Relaxed crystal structures

TiC (Fm-3m), relaxed in OFR2:
{"group": "Fm-3m", "cell": {"a": 4.317}, "sites": [["Ti", "4a", 0, 0, 0], ["C", "4b", 0.5, 0.5, 0.5]]}

HfZr2C3 (P-3m1), relaxed in OFR2:
{"group": "P-3m1", "cell": {"a": 3.309, "c": 8.095}, "sites": [["Hf", "1a", 0, 0, 0], ["Zr", "2d", "1/3", "2/3", 0.3329], ["C", "1b", 0, 0, 0.5], ["C", "2d", "1/3", "2/3", 0.8365]]}
